Relaxed structures from a DFT study of an adlayer of CO on Si-terminated MnP-type RhSi(011) (axes b < a < c)

They can include metastable forms and reference structures, such as a clean host or a free molecule. Learned potentials proposed many of the starting structures, and made any amorphous part.

A slab (CORh48Si48), relaxed in rev-vdW-DF2 with the first 48 atoms held:
98
Lattice="13.2151 0 0 -5.5688 11.9845 0 0 0 25" pbc="T T F"
Si 12.645 1.027 6
Si 5.431 1.414 6
Si 7.949 4.023 6
Si 0.735 4.41 6
Si 3.253 7.019 6
Si 9.255 7.406 6
Si -1.443 10.016 6
Si 4.559 10.403 6
Rh 10.353 0.718 6.726
Rh 1.421 2.201 6.726
Rh 5.657 3.714 6.726
Rh 9.94 5.197 6.726
Rh 0.961 6.71 6.726
Rh 5.244 8.194 6.726
Rh -3.735 9.707 6.726
Rh 0.548 11.19 6.726
Rh 3.475 0.243 6.992
Rh 7.711 1.756 6.992
Rh -1.221 3.239 6.992
Rh 3.015 4.752 6.992
Rh 7.298 6.235 6.992
Rh -1.681 7.748 6.992
Rh 2.602 9.231 6.992
Rh 6.838 10.744 6.992
Si 3.701 2.543 7.718
Si 9.702 2.93 7.718
Si -0.995 5.539 7.718
Si 5.006 5.926 7.718
Si 7.524 8.535 7.718
Si 0.31 8.922 7.718
Si 2.828 11.531 7.718
Si -4.386 11.918 7.718
Si 0.161 2.173 8.795
Si 6.162 2.559 8.795
Si 8.68 5.169 8.795
Si 1.466 5.556 8.795
Si 3.984 8.165 8.795
Si -3.23 8.552 8.795
Si -0.712 11.161 8.795
Si 5.289 11.548 8.795
Rh 6.848 0.35 9.521
Rh 11.084 1.863 9.521
Rh 2.152 3.346 9.521
Rh 6.388 4.859 9.521
Rh -2.544 6.343 9.521
Rh 1.692 7.856 9.521
Rh 5.975 9.339 9.521
Rh -3.004 10.852 9.521
Rh 4.224 1.396 9.734
Rh 8.445 2.921 9.743
Rh -0.48 4.393 9.729
Rh 3.747 5.916 9.729
Rh 8.045 7.387 9.729
Rh -0.949 8.91 9.735
Rh 3.351 10.387 9.736
Rh 7.569 11.905 9.73
Si 9.125 0.707 10.494
Si 1.928 1.082 10.482
Si 4.429 3.704 10.472
Si 10.422 4.094 10.522
Si -0.265 6.699 10.479
Si 5.755 7.077 10.486
Si 8.254 9.697 10.481
Si 1.058 10.074 10.486
Si 7.031 3.788 11.638
Si 9.449 6.445 11.649
Si 5.632 0.466 11.66
Si 11.709 0.793 11.653
Si 0.909 3.457 11.653
Si 2.324 6.797 11.66
Si 4.753 9.462 11.664
Si -2.371 9.788 11.664
Rh 3.016 4.576 12.248
Rh 3.324 0.178 12.265
Rh 7.722 1.586 12.282
Rh -1.406 3.18 12.253
Rh 7.15 6.157 12.274
Rh -1.677 7.567 12.271
Rh 2.453 9.166 12.273
Rh 6.849 10.573 12.271
Rh 0.715 1.171 12.503
Rh 5.029 2.645 12.491
Rh 0.333 5.637 12.498
Rh 4.548 7.165 12.508
Rh 8.849 8.629 12.491
Rh -0.147 10.162 12.508
Rh 4.148 11.632 12.519
Rh 9.191 4.176 12.804
Si 2.716 2.351 13.034
Si 5.232 4.948 13.017
Si 0.555 7.948 13.038
Si 6.546 8.342 13.044
Si -4.139 10.941 13.039
Si 9.969 1.929 13.08
Si -1.942 5.348 13.053
Si 1.845 11.34 13.07
C 8.468 4.368 14.564
O 8.069 4.511 15.636

A slab (CORh48Si48), relaxed in rev-vdW-DF2 with the first 48 atoms held:
98
Lattice="13.2151 0 0 -5.5688 11.9845 0 0 0 25" pbc="T T F"
Si 12.645 1.027 6
Si 5.431 1.414 6
Si 7.949 4.023 6
Si 0.735 4.41 6
Si 3.253 7.019 6
Si 9.255 7.406 6
Si -1.443 10.016 6
Si 4.559 10.403 6
Rh 10.353 0.718 6.726
Rh 1.421 2.201 6.726
Rh 5.657 3.714 6.726
Rh 9.94 5.197 6.726
Rh 0.961 6.71 6.726
Rh 5.244 8.194 6.726
Rh -3.735 9.707 6.726
Rh 0.548 11.19 6.726
Rh 3.475 0.243 6.992
Rh 7.711 1.756 6.992
Rh -1.221 3.239 6.992
Rh 3.015 4.752 6.992
Rh 7.298 6.235 6.992
Rh -1.681 7.748 6.992
Rh 2.602 9.231 6.992
Rh 6.838 10.744 6.992
Si 3.701 2.543 7.718
Si 9.702 2.93 7.718
Si -0.995 5.539 7.718
Si 5.006 5.926 7.718
Si 7.524 8.535 7.718
Si 0.31 8.922 7.718
Si 2.828 11.531 7.718
Si -4.386 11.918 7.718
Si 0.161 2.173 8.795
Si 6.162 2.559 8.795
Si 8.68 5.169 8.795
Si 1.466 5.556 8.795
Si 3.984 8.165 8.795
Si -3.23 8.552 8.795
Si -0.712 11.161 8.795
Si 5.289 11.548 8.795
Rh 6.848 0.35 9.521
Rh 11.084 1.863 9.521
Rh 2.152 3.346 9.521
Rh 6.388 4.859 9.521
Rh -2.544 6.343 9.521
Rh 1.692 7.856 9.521
Rh 5.975 9.339 9.521
Rh -3.004 10.852 9.521
Rh 4.225 1.393 9.734
Rh 8.447 2.922 9.738
Rh -0.473 4.395 9.741
Rh 3.749 5.921 9.741
Rh 8.043 7.389 9.728
Rh -0.948 8.916 9.738
Rh 3.356 10.405 9.762
Rh 7.565 11.887 9.783
Si 9.138 0.719 10.467
Si 1.942 1.085 10.485
Si 4.431 3.704 10.483
Si 10.454 4.088 10.493
Si -0.271 6.708 10.489
Si 5.76 7.068 10.47
Si 8.267 9.682 10.482
Si 1.06 10.068 10.496
Si 11.733 0.857 11.624
Si 4.731 9.438 11.61
Si 5.636 0.461 11.664
Si 0.932 3.482 11.668
Si 7.028 3.775 11.66
Si 9.447 6.494 11.663
Si 2.31 6.801 11.666
Si -2.381 9.808 11.666
Rh 3.334 0.183 12.285
Rh 7.763 1.551 12.254
Rh -1.366 3.19 12.3
Rh 3.032 4.588 12.274
Rh 7.154 6.152 12.25
Rh -1.686 7.604 12.281
Rh 2.455 9.167 12.298
Rh 0.732 1.178 12.499
Rh 5.039 2.636 12.5
Rh 9.246 4.183 12.508
Rh 0.319 5.655 12.509
Rh 4.548 7.158 12.491
Rh 8.804 8.681 12.531
Rh -0.148 10.165 12.516
Rh 6.729 10.62 12.496
Rh 4.19 11.619 12.676
Si 2.729 2.362 13.039
Si 5.262 4.939 13.039
Si 6.539 8.279 13.045
Si 9.956 1.995 13.057
Si -1.983 5.372 13.052
Si 0.551 7.951 13.06
Si -4.123 10.965 13.068
Si 1.843 11.328 13.086
C 5.616 11.086 14.105
O 5.614 11.115 15.275

A slab (C4O4Rh48Si48), relaxed in rev-vdW-DF2 with the first 48 atoms held:
104
Lattice="13.2151 0 0 -5.5688 11.9845 0 0 0 25" pbc="T T F"
Si 12.645 1.027 6
Si 5.431 1.414 6
Si 7.949 4.023 6
Si 0.735 4.41 6
Si 3.253 7.019 6
Si 9.255 7.406 6
Si -1.443 10.016 6
Si 4.559 10.403 6
Rh 10.353 0.718 6.726
Rh 1.421 2.201 6.726
Rh 5.657 3.714 6.726
Rh 9.94 5.197 6.726
Rh 0.961 6.71 6.726
Rh 5.244 8.194 6.726
Rh -3.735 9.707 6.726
Rh 0.548 11.19 6.726
Rh 3.475 0.243 6.992
Rh 7.711 1.756 6.992
Rh -1.221 3.239 6.992
Rh 3.015 4.752 6.992
Rh 7.298 6.235 6.992
Rh -1.681 7.748 6.992
Rh 2.602 9.231 6.992
Rh 6.838 10.744 6.992
Si 3.701 2.543 7.718
Si 9.702 2.93 7.718
Si -0.995 5.539 7.718
Si 5.006 5.926 7.718
Si 7.524 8.535 7.718
Si 0.31 8.922 7.718
Si 2.828 11.531 7.718
Si -4.386 11.918 7.718
Si 0.161 2.173 8.795
Si 6.162 2.559 8.795
Si 8.68 5.169 8.795
Si 1.466 5.556 8.795
Si 3.984 8.165 8.795
Si -3.23 8.552 8.795
Si -0.712 11.161 8.795
Si 5.289 11.548 8.795
Rh 6.848 0.35 9.521
Rh 11.084 1.863 9.521
Rh 2.152 3.346 9.521
Rh 6.388 4.859 9.521
Rh -2.544 6.343 9.521
Rh 1.692 7.856 9.521
Rh 5.975 9.339 9.521
Rh -3.004 10.852 9.521
Rh -0.485 4.396 9.732
Rh 3.754 5.907 9.732
Rh 3.339 10.388 9.732
Rh 7.577 11.899 9.732
Rh 4.222 1.403 9.752
Rh 8.449 2.922 9.752
Rh 8.045 7.395 9.752
Rh -0.943 8.914 9.752
Si 9.125 0.703 10.486
Si 1.925 1.081 10.486
Si 4.45 3.686 10.507
Si 10.423 4.091 10.507
Si -0.267 6.695 10.486
Si 5.748 7.073 10.486
Si 8.274 9.678 10.507
Si 1.031 10.083 10.507
Si 5.604 0.425 11.618
Si 11.695 0.76 11.633
Si 0.893 3.436 11.633
Si 6.979 3.763 11.618
Si 9.427 6.417 11.618
Si 2.303 6.752 11.633
Si 4.716 9.428 11.633
Si -2.412 9.755 11.618
Rh -1.423 3.153 12.24
Rh 3.022 4.532 12.24
Rh 2.4 9.145 12.24
Rh 6.846 10.524 12.24
Rh 3.3 0.141 12.288
Rh 7.693 1.554 12.288
Rh 7.123 6.134 12.288
Rh -1.699 7.547 12.288
Rh 0.69 1.151 12.504
Rh 0.316 5.605 12.504
Rh 4.514 7.143 12.504
Rh 4.139 11.597 12.504
Rh 5.035 2.563 12.761
Rh 9.158 4.148 12.761
Rh 8.858 8.556 12.761
Rh -0.233 10.14 12.761
Si 5.201 4.956 13.041
Si -1.957 5.306 13.041
Si -4.191 10.948 13.041
Si 1.866 11.299 13.041
Si 9.962 1.899 13.073
Si 2.656 2.344 13.073
Si 0.57 7.891 13.073
Si 6.48 8.336 13.073
C 5.497 1.988 14.525
C 8.442 4.324 14.525
C 9.32 7.981 14.525
C -0.95 10.318 14.525
O 5.783 1.681 15.599
O 8.043 4.453 15.599
O 9.607 7.675 15.599
O -1.348 10.448 15.599

A slab (C4O4Rh48Si48), relaxed in rev-vdW-DF2 with the first 48 atoms held:
104
Lattice="13.2151 0 0 -5.5688 11.9845 0 0 0 25" pbc="T T F"
Si 12.645 1.027 6
Si 5.431 1.414 6
Si 7.949 4.023 6
Si 0.735 4.41 6
Si 3.253 7.019 6
Si 9.255 7.406 6
Si -1.443 10.016 6
Si 4.559 10.403 6
Rh 10.353 0.718 6.726
Rh 1.421 2.201 6.726
Rh 5.657 3.714 6.726
Rh 9.94 5.197 6.726
Rh 0.961 6.71 6.726
Rh 5.244 8.194 6.726
Rh -3.735 9.707 6.726
Rh 0.548 11.19 6.726
Rh 3.475 0.243 6.992
Rh 7.711 1.756 6.992
Rh -1.221 3.239 6.992
Rh 3.015 4.752 6.992
Rh 7.298 6.235 6.992
Rh -1.681 7.748 6.992
Rh 2.602 9.231 6.992
Rh 6.838 10.744 6.992
Si 3.701 2.543 7.718
Si 9.702 2.93 7.718
Si -0.995 5.539 7.718
Si 5.006 5.926 7.718
Si 7.524 8.535 7.718
Si 0.31 8.922 7.718
Si 2.828 11.531 7.718
Si -4.386 11.918 7.718
Si 0.161 2.173 8.795
Si 6.162 2.559 8.795
Si 8.68 5.169 8.795
Si 1.466 5.556 8.795
Si 3.984 8.165 8.795
Si -3.23 8.552 8.795
Si -0.712 11.161 8.795
Si 5.289 11.548 8.795
Rh 6.848 0.35 9.521
Rh 11.084 1.863 9.521
Rh 2.152 3.346 9.521
Rh 6.388 4.859 9.521
Rh -2.544 6.343 9.521
Rh 1.692 7.856 9.521
Rh 5.975 9.339 9.521
Rh -3.004 10.852 9.521
Rh 4.221 1.4 9.744
Rh -0.478 4.397 9.732
Rh 3.751 5.915 9.742
Rh 8.039 7.399 9.745
Rh -0.945 8.912 9.738
Rh 3.345 10.388 9.741
Rh 7.575 11.899 9.732
Rh 8.455 2.919 9.757
Si 9.144 0.685 10.536
Si 1.927 1.084 10.477
Si 4.424 3.701 10.483
Si 10.428 4.09 10.492
Si -0.265 6.702 10.472
Si 5.721 7.089 10.524
Si 8.279 9.682 10.515
Si 1.058 10.076 10.492
Si 11.683 0.76 11.628
Si 0.916 3.451 11.645
Si 7.001 3.75 11.611
Si 9.414 6.434 11.607
Si 2.331 6.795 11.631
Si 4.73 9.442 11.616
Si -2.394 9.784 11.644
Si 5.622 0.456 11.651
Rh -1.419 3.161 12.233
Rh 7.105 6.157 12.245
Rh 3.311 0.17 12.283
Rh 7.741 1.551 12.286
Rh 3.017 4.585 12.272
Rh -1.7 7.56 12.27
Rh 2.452 9.159 12.292
Rh 6.85 10.538 12.259
Rh 0.692 1.162 12.483
Rh 5.017 2.627 12.505
Rh 0.33 5.631 12.488
Rh -0.164 10.144 12.505
Rh 9.16 4.166 12.761
Rh 4.487 7.169 12.838
Rh 8.868 8.57 12.782
Rh 4.171 11.562 12.825
Si 2.698 2.348 13.048
Si -1.953 5.324 12.995
Si 0.533 7.937 13.031
Si 6.537 8.328 13.046
Si -4.158 10.969 13.04
Si 9.958 1.942 13.072
Si 5.241 4.913 13.055
Si 1.795 11.34 13.104
C 8.429 4.391 14.51
C 9.37 8.002 14.537
C 3.734 7.326 14.585
C 4.666 10.948 14.562
O 8.041 4.541 15.585
O -3.537 7.708 15.607
O 4.961 10.623 15.629
O 3.317 7.445 15.653

A slab (C4O4Rh48Si48), relaxed in rev-vdW-DF2 with the first 48 atoms held:
104
Lattice="13.2151 0 0 -5.5688 11.9845 0 0 0 25" pbc="T T F"
Si 12.645 1.027 6
Si 5.431 1.414 6
Si 7.949 4.023 6
Si 0.735 4.41 6
Si 3.253 7.019 6
Si 9.255 7.406 6
Si -1.443 10.016 6
Si 4.559 10.403 6
Rh 10.353 0.718 6.726
Rh 1.421 2.201 6.726
Rh 5.657 3.714 6.726
Rh 9.94 5.197 6.726
Rh 0.961 6.71 6.726
Rh 5.244 8.194 6.726
Rh -3.735 9.707 6.726
Rh 0.548 11.19 6.726
Rh 3.475 0.243 6.992
Rh 7.711 1.756 6.992
Rh -1.221 3.239 6.992
Rh 3.015 4.752 6.992
Rh 7.298 6.235 6.992
Rh -1.681 7.748 6.992
Rh 2.602 9.231 6.992
Rh 6.838 10.744 6.992
Si 3.701 2.543 7.718
Si 9.702 2.93 7.718
Si -0.995 5.539 7.718
Si 5.006 5.926 7.718
Si 7.524 8.535 7.718
Si 0.31 8.922 7.718
Si 2.828 11.531 7.718
Si -4.386 11.918 7.718
Si 0.161 2.173 8.795
Si 6.162 2.559 8.795
Si 8.68 5.169 8.795
Si 1.466 5.556 8.795
Si 3.984 8.165 8.795
Si -3.23 8.552 8.795
Si -0.712 11.161 8.795
Si 5.289 11.548 8.795
Rh 6.848 0.35 9.521
Rh 11.084 1.863 9.521
Rh 2.152 3.346 9.521
Rh 6.388 4.859 9.521
Rh -2.544 6.343 9.521
Rh 1.692 7.856 9.521
Rh 5.975 9.339 9.521
Rh -3.004 10.852 9.521
Rh 4.213 1.398 9.736
Rh 8.45 2.912 9.73
Rh -0.474 4.393 9.744
Rh 3.752 5.914 9.75
Rh 8.04 7.393 9.733
Rh -0.946 8.905 9.736
Rh 7.576 11.906 9.741
Rh 3.347 10.399 9.759
Si 9.147 0.696 10.487
Si 1.901 1.101 10.532
Si 4.428 3.7 10.483
Si 10.45 4.079 10.483
Si -0.267 6.698 10.476
Si 5.727 7.083 10.51
Si 8.256 9.692 10.472
Si 1.023 10.082 10.541
Si 5.595 0.417 11.63
Si 11.709 0.777 11.616
Si 0.934 3.428 11.649
Si 7.01 3.756 11.635
Si 9.437 6.437 11.643
Si 2.316 6.765 11.624
Si 4.718 9.388 11.607
Si -2.358 9.771 11.623
Rh 7.726 1.526 12.232
Rh 7.112 6.152 12.237
Rh 3.291 0.162 12.269
Rh -1.378 3.142 12.293
Rh 3.021 4.556 12.292
Rh -1.678 7.567 12.263
Rh 2.408 9.15 12.272
Rh 6.82 10.539 12.255
Rh 5.024 2.603 12.486
Rh 9.224 4.15 12.499
Rh 0.322 5.614 12.485
Rh 8.849 8.614 12.491
Rh 4.172 11.54 12.737
Rh 0.657 1.154 12.796
Rh 4.476 7.152 12.784
Rh -0.219 10.147 12.852
Si 9.914 1.956 12.998
Si -1.988 5.334 13.048
Si 6.575 8.303 13.032
Si -4.145 10.894 13.04
Si 2.748 2.335 13.076
Si 5.279 4.895 13.065
Si 0.547 7.896 13.062
Si 1.824 11.335 13.081
C 4.681 10.966 14.483
C -0.058 1.312 14.565
C 3.761 7.3 14.552
C -0.987 10.285 14.595
O -0.463 1.436 15.637
O 3.364 7.412 15.629
O 4.973 10.661 15.556
O -1.415 10.383 15.661

A slab (C4O4Rh48Si48), relaxed in rev-vdW-DF2 with the first 48 atoms held:
104
Lattice="13.2151 0 0 -5.5688 11.9845 0 0 0 25" pbc="T T F"
Si 12.645 1.027 6
Si 5.431 1.414 6
Si 7.949 4.023 6
Si 0.735 4.41 6
Si 3.253 7.019 6
Si 9.255 7.406 6
Si -1.443 10.016 6
Si 4.559 10.403 6
Rh 10.353 0.718 6.726
Rh 1.421 2.201 6.726
Rh 5.657 3.714 6.726
Rh 9.94 5.197 6.726
Rh 0.961 6.71 6.726
Rh 5.244 8.194 6.726
Rh -3.735 9.707 6.726
Rh 0.548 11.19 6.726
Rh 3.475 0.243 6.992
Rh 7.711 1.756 6.992
Rh -1.221 3.239 6.992
Rh 3.015 4.752 6.992
Rh 7.298 6.235 6.992
Rh -1.681 7.748 6.992
Rh 2.602 9.231 6.992
Rh 6.838 10.744 6.992
Si 3.701 2.543 7.718
Si 9.702 2.93 7.718
Si -0.995 5.539 7.718
Si 5.006 5.926 7.718
Si 7.524 8.535 7.718
Si 0.31 8.922 7.718
Si 2.828 11.531 7.718
Si -4.386 11.918 7.718
Si 0.161 2.173 8.795
Si 6.162 2.559 8.795
Si 8.68 5.169 8.795
Si 1.466 5.556 8.795
Si 3.984 8.165 8.795
Si -3.23 8.552 8.795
Si -0.712 11.161 8.795
Si 5.289 11.548 8.795
Rh 6.848 0.35 9.521
Rh 11.084 1.863 9.521
Rh 2.152 3.346 9.521
Rh 6.388 4.859 9.521
Rh -2.544 6.343 9.521
Rh 1.692 7.856 9.521
Rh 5.975 9.339 9.521
Rh -3.004 10.852 9.521
Rh 8.444 2.917 9.734
Rh -0.477 4.395 9.734
Rh 3.754 5.907 9.737
Rh 8.044 7.392 9.748
Rh -0.944 8.914 9.75
Rh 3.341 10.387 9.729
Rh 7.578 11.901 9.741
Rh 4.216 1.408 9.752
Si 9.126 0.703 10.467
Si 1.897 1.1 10.525
Si 4.455 3.69 10.511
Si 10.451 4.078 10.475
Si -0.269 6.699 10.492
Si 5.748 7.077 10.486
Si 8.274 9.674 10.522
Si 1.032 10.081 10.502
Si 5.585 0.426 11.609
Si 11.724 0.771 11.622
Si 0.92 3.441 11.635
Si 6.992 3.791 11.639
Si 9.434 6.464 11.634
Si 2.308 6.756 11.64
Si 4.729 9.43 11.633
Si -2.41 9.755 11.613
Rh 2.405 9.152 12.234
Rh 6.859 10.541 12.249
Rh 3.27 0.164 12.257
Rh 7.692 1.561 12.258
Rh -1.375 3.146 12.273
Rh 3.038 4.54 12.264
Rh 7.136 6.162 12.286
Rh -1.688 7.571 12.299
Rh 9.226 4.156 12.485
Rh 0.315 5.612 12.504
Rh 4.521 7.149 12.505
Rh 4.152 11.606 12.483
Rh 0.655 1.172 12.846
Rh 5.04 2.564 12.764
Rh 8.864 8.581 12.832
Rh -0.235 10.151 12.757
Si 9.924 1.935 12.999
Si -1.985 5.318 13.034
Si 1.867 11.308 13.004
Si 2.704 2.355 13.078
Si 5.234 4.969 13.058
Si 0.577 7.899 13.076
Si 6.486 8.346 13.085
Si -4.166 10.935 13.064
C 5.538 1.991 14.518
C -0.956 10.34 14.518
C -0.123 1.35 14.578
C 9.331 7.957 14.573
O -0.55 1.472 15.642
O 5.837 1.692 15.59
O 9.612 7.626 15.64
O -1.354 10.473 15.592

A slab (C8O8Rh48Si48), relaxed in rev-vdW-DF2 with the first 48 atoms held:
112
Lattice="13.2151 0 0 -5.5688 11.9845 0 0 0 25" pbc="T T F"
Si 12.645 1.027 6
Si 5.431 1.414 6
Si 7.949 4.023 6
Si 0.735 4.41 6
Si 3.253 7.019 6
Si 9.255 7.406 6
Si -1.443 10.016 6
Si 4.559 10.403 6
Rh 10.353 0.718 6.726
Rh 1.421 2.201 6.726
Rh 5.657 3.714 6.726
Rh 9.94 5.197 6.726
Rh 0.961 6.71 6.726
Rh 5.244 8.194 6.726
Rh -3.735 9.707 6.726
Rh 0.548 11.19 6.726
Rh 3.475 0.243 6.992
Rh 7.711 1.756 6.992
Rh -1.221 3.239 6.992
Rh 3.015 4.752 6.992
Rh 7.298 6.235 6.992
Rh -1.681 7.748 6.992
Rh 2.602 9.231 6.992
Rh 6.838 10.744 6.992
Si 3.701 2.543 7.718
Si 9.702 2.93 7.718
Si -0.995 5.539 7.718
Si 5.006 5.926 7.718
Si 7.524 8.535 7.718
Si 0.31 8.922 7.718
Si 2.828 11.531 7.718
Si -4.386 11.918 7.718
Si 0.161 2.173 8.795
Si 6.162 2.559 8.795
Si 8.68 5.169 8.795
Si 1.466 5.556 8.795
Si 3.984 8.165 8.795
Si -3.23 8.552 8.795
Si -0.712 11.161 8.795
Si 5.289 11.548 8.795
Rh 6.848 0.35 9.521
Rh 11.084 1.863 9.521
Rh 2.152 3.346 9.521
Rh 6.388 4.859 9.521
Rh -2.544 6.343 9.521
Rh 1.692 7.856 9.521
Rh 5.975 9.339 9.521
Rh -3.004 10.852 9.521
Rh 4.213 1.408 9.747
Rh 8.457 2.915 9.746
Rh -0.483 4.404 9.746
Rh 3.761 5.912 9.747
Rh 8.036 7.4 9.747
Rh -0.935 8.908 9.746
Rh 3.34 10.396 9.746
Rh 7.584 11.904 9.747
Si 9.149 0.687 10.516
Si 1.901 1.097 10.517
Si 4.453 3.684 10.517
Si 10.419 4.093 10.516
Si -0.243 6.679 10.517
Si 5.724 7.089 10.517
Si 8.276 9.676 10.517
Si 1.028 10.085 10.516
Si 5.59 0.432 11.598
Si 11.687 0.757 11.599
Si 0.894 3.428 11.598
Si 6.991 3.753 11.598
Si 9.414 6.425 11.599
Si 2.296 6.75 11.599
Si 4.717 9.42 11.598
Si -2.401 9.745 11.598
Rh 3.286 0.169 12.251
Rh 7.725 1.553 12.251
Rh -1.41 3.166 12.251
Rh 3.028 4.549 12.251
Rh 7.109 6.162 12.251
Rh -1.668 7.545 12.251
Rh 2.413 9.158 12.251
Rh 6.851 10.542 12.251
Rh 0.634 1.158 12.815
Rh 5.043 2.561 12.816
Rh 9.152 4.154 12.816
Rh 0.346 5.556 12.816
Rh 4.457 7.15 12.815
Rh 8.866 8.553 12.816
Rh -0.24 10.146 12.815
Rh 4.17 11.548 12.816
Si 9.935 1.933 13.037
Si 2.699 2.334 13.035
Si 5.239 4.929 13.036
Si -1.997 5.33 13.036
Si 0.543 7.925 13.037
Si 6.522 8.327 13.036
Si -4.153 10.922 13.036
Si 1.826 11.322 13.036
C -0.142 1.324 14.55
C 8.377 4.322 14.55
C -1.016 10.315 14.549
C 5.519 1.927 14.55
C 0.826 4.924 14.55
C 3.681 7.316 14.55
C 9.343 7.92 14.551
C 4.648 10.916 14.55
O -0.579 1.437 15.61
O 5.804 1.578 15.611
O 7.942 4.437 15.611
O 1.114 4.578 15.611
O 3.245 7.428 15.611
O 9.628 7.572 15.612
O -1.452 10.431 15.609
O 4.936 10.57 15.611

A slab (C8O8Rh48Si48), relaxed in rev-vdW-DF2 with the first 48 atoms held:
112
Lattice="13.2151 0 0 -5.5688 11.9845 0 0 0 25" pbc="T T F"
Si 12.645 1.027 6
Si 5.431 1.414 6
Si 7.949 4.023 6
Si 0.735 4.41 6
Si 3.253 7.019 6
Si 9.255 7.406 6
Si -1.443 10.016 6
Si 4.559 10.403 6
Rh 10.353 0.718 6.726
Rh 1.421 2.201 6.726
Rh 5.657 3.714 6.726
Rh 9.94 5.197 6.726
Rh 0.961 6.71 6.726
Rh 5.244 8.194 6.726
Rh -3.735 9.707 6.726
Rh 0.548 11.19 6.726
Rh 3.475 0.243 6.992
Rh 7.711 1.756 6.992
Rh -1.221 3.239 6.992
Rh 3.015 4.752 6.992
Rh 7.298 6.235 6.992
Rh -1.681 7.748 6.992
Rh 2.602 9.231 6.992
Rh 6.838 10.744 6.992
Si 3.701 2.543 7.718
Si 9.702 2.93 7.718
Si -0.995 5.539 7.718
Si 5.006 5.926 7.718
Si 7.524 8.535 7.718
Si 0.31 8.922 7.718
Si 2.828 11.531 7.718
Si -4.386 11.918 7.718
Si 0.161 2.173 8.795
Si 6.162 2.559 8.795
Si 8.68 5.169 8.795
Si 1.466 5.556 8.795
Si 3.984 8.165 8.795
Si -3.23 8.552 8.795
Si -0.712 11.161 8.795
Si 5.289 11.548 8.795
Rh 6.848 0.35 9.521
Rh 11.084 1.863 9.521
Rh 2.152 3.346 9.521
Rh 6.388 4.859 9.521
Rh -2.544 6.343 9.521
Rh 1.692 7.856 9.521
Rh 5.975 9.339 9.521
Rh -3.004 10.852 9.521
Rh 4.213 1.408 9.746
Rh 8.457 2.915 9.746
Rh -0.483 4.404 9.746
Rh 3.761 5.912 9.746
Rh 8.036 7.4 9.746
Rh -0.935 8.908 9.746
Rh 3.34 10.396 9.746
Rh 7.584 11.904 9.746
Si 9.15 0.687 10.517
Si 1.9 1.097 10.517
Si 4.454 3.684 10.517
Si 10.419 4.093 10.517
Si -0.242 6.679 10.517
Si 5.723 7.089 10.517
Si 8.277 9.676 10.517
Si 1.027 10.085 10.517
Si 5.59 0.433 11.599
Si 11.688 0.758 11.599
Si 0.895 3.429 11.599
Si 6.992 3.754 11.599
Si 9.413 6.425 11.599
Si 2.296 6.75 11.599
Si 4.718 9.421 11.599
Si -2.4 9.747 11.599
Rh 7.726 1.554 12.25
Rh -1.666 7.547 12.25
Rh 2.414 9.159 12.25
Rh 3.286 0.17 12.251
Rh -1.41 3.167 12.25
Rh 3.03 4.55 12.25
Rh 7.109 6.163 12.251
Rh 6.853 10.542 12.25
Rh 0.635 1.159 12.817
Rh 5.043 2.561 12.817
Rh 9.154 4.155 12.818
Rh 0.347 5.558 12.817
Rh 4.458 7.151 12.817
Rh 8.866 8.554 12.818
Rh -0.238 10.147 12.818
Rh 4.17 11.55 12.817
Si 9.936 1.934 13.038
Si 2.699 2.335 13.038
Si 5.24 4.93 13.038
Si -1.997 5.332 13.038
Si 0.544 7.926 13.038
Si 6.522 8.328 13.038
Si -4.152 10.922 13.038
Si 1.827 11.324 13.038
C -0.14 1.324 14.551
C 5.519 1.928 14.551
C 8.381 4.32 14.553
C 0.823 4.925 14.551
C 3.683 7.316 14.552
C 9.34 7.921 14.553
C -1.01 10.312 14.553
C 4.646 10.917 14.552
O -0.576 1.438 15.612
O 5.807 1.581 15.612
O 7.948 4.434 15.615
O 1.111 4.578 15.613
O 3.247 7.43 15.613
O 9.625 7.575 15.615
O -1.444 10.426 15.615
O 4.934 10.57 15.613
